Relaxed structures from a DFT study of a free-standing (112) film of 8 cation layers cut from tetragonal (P42/nmc) HfO2; indexed on a 3.6 × 3.6 × 5.2 Å cell, with 4 H2O taken up on each face per 36 Å² cell

They can include metastable forms, forms that only their symmetry keeps from distorting, and reference structures, such as a clean host or a free molecule. Many lattices were held, and may come from another functional. Learned potentials proposed many of the starting structures, and made any amorphous part.

A film (16 H, 16 Hf and 40 O atoms), relaxed in r2SCAN+rVV10:
72
Lattice="5.0421 0 0 0 7.2123 0 0 0 35" pbc="T T F"
H 0.741 1.616 7.023
O 0.908 1.738 7.959
H 1.671 1.145 8.222
O 0.064 5.888 8.622
H 1.506 3.17 8.737
H 0.7 6.616 8.693
H 3.29 6.913 8.724
H 0.644 5.096 8.79
O 2.607 0.235 9.152
O 1.67 3.893 9.372
H 0.279 1.623 9.952
H 4.327 5.703 10.071
O 0.589 1.335 10.821
O 3.766 5.627 10.894
Hf 2.386 0.29 11.176
Hf 2.351 4.083 11.216
O 3.218 2.23 11.368
O 1.282 5.848 11.468
O 0.903 3.658 12.567
Hf 4.753 2.054 12.73
O 3.648 0.102 12.81
Hf 4.967 5.703 12.97
O 1.147 0.602 13.135
O 3.521 4.205 13.078
O 1.234 5.553 14.523
O 3.85 2.017 14.57
Hf 2.474 0.434 14.721
Hf 2.568 4.022 14.899
O 3.759 5.988 14.983
O 1.409 2.368 15.052
O 1.267 0.209 16.373
O 3.904 3.876 16.418
Hf 0.036 2.196 16.526
Hf 5.019 5.847 16.606
O 3.788 0.627 16.765
O 1.359 4.298 16.779
O 1.155 2.046 18.226
O 3.768 5.724 18.237
Hf 2.541 0.501 18.399
Hf 2.482 4.153 18.477
O 3.651 2.47 18.592
O 1.248 6.139 18.628
O 1.107 3.981 19.949
O 3.799 0.359 20.024
Hf 4.992 2.326 20.106
Hf 0.045 5.914 20.284
O 3.708 4.333 20.434
O 1.281 0.792 20.482
O 4.038 2.145 21.927
O 1.37 5.743 21.87
Hf 2.594 0.644 22.034
O 3.912 6.245 22.195
Hf 2.808 4.292 22.275
O 1.613 2.69 22.433
O 1.237 0.5 23.536
O 4.343 4.118 23.638
Hf 0.168 2.264 23.788
Hf 0.134 6.057 23.827
O 3.796 0.72 24.111
O 1.93 5.012 24.183
H 3.235 0.644 24.933
H 2.239 4.725 25.053
O 0.852 2.455 25.631
O 4.957 6.113 25.852
H 1.877 1.253 26.214
H 1.016 3.177 26.267
H 4.274 6.646 26.28
H 1.816 6.947 26.307
O 2.455 0.46 26.382
H 0.853 5.203 26.783
O 1.614 4.609 27.044
H 1.792 4.739 27.977

A film (16 H, 16 Hf and 40 O atoms), relaxed in r2SCAN+rVV10:
72
Lattice="5.0421 0 0 0 7.2123 0 0 0 31.7" pbc="T T F"
O 4.746 2.605 6.977
H 4.322 1.735 7.101
H 3.388 6.886 7.097
H 4.039 3.241 7.181
H 1.545 3.818 7.208
O 2.188 4.332 7.713
H 1.515 5.985 7.685
O 1.314 6.953 7.793
H 0.298 7.061 7.807
O 3.845 7.201 7.883
H 0.572 2.278 8.437
H 4.381 5.5 8.645
O 1.16 2.131 9.222
O 4.404 4.803 9.321
Hf 2.529 0.422 9.531
O 3.61 2.197 9.651
Hf 2.485 3.883 9.702
O 1.857 5.809 10.194
O 4.318 0.041 10.588
Hf 4.977 2.022 11.148
Hf 0.015 5.526 11.279
O 1.235 3.664 11.412
O 1.743 0.941 11.454
O 3.769 3.89 11.532
O 1.236 5.84 12.937
O 4.268 1.489 12.955
O 3.759 5.992 13.058
Hf 2.498 4.149 13.181
Hf 2.466 0.427 13.295
O 1.766 2.359 13.807
O 4.3 3.845 14.266
Hf 4.997 5.783 14.771
Hf 4.997 2.053 14.897
O 1.213 0.239 15.023
O 3.73 0.366 15.148
O 1.786 4.731 15.109
O 1.209 2.389 16.554
O 4.307 5.236 16.592
O 3.735 2.516 16.677
Hf 2.476 0.701 16.804
Hf 2.476 4.184 16.93
O 1.779 6.122 17.434
O 4.288 0.396 17.893
Hf 4.987 2.328 18.406
Hf 5.02 5.818 18.521
O 1.238 3.975 18.642
O 1.748 1.266 18.746
O 3.758 4.127 18.765
O 4.265 1.814 20.248
O 1.248 6.078 20.17
O 3.756 6.304 20.288
Hf 2.536 4.441 20.422
Hf 2.457 0.733 20.553
O 1.796 2.715 21.112
O 4.378 4.159 21.507
O 1.09 0.558 22.049
Hf 5.006 6.084 21.999
Hf 0.009 2.333 22.17
O 1.883 5.165 22.38
O 3.681 0.625 22.48
H 1.861 4.468 23.056
H 3.094 0.478 23.265
O 1.326 2.766 23.817
H 2.822 2.908 23.894
O 3.837 3.016 23.909
H 4.039 3.984 24.016
O 4.71 5.635 23.988
H 4.067 6.15 24.493
H 1.519 6.726 24.518
H 1.802 1.02 24.6
H 0.868 3.081 24.604
O 2.226 0.15 24.723
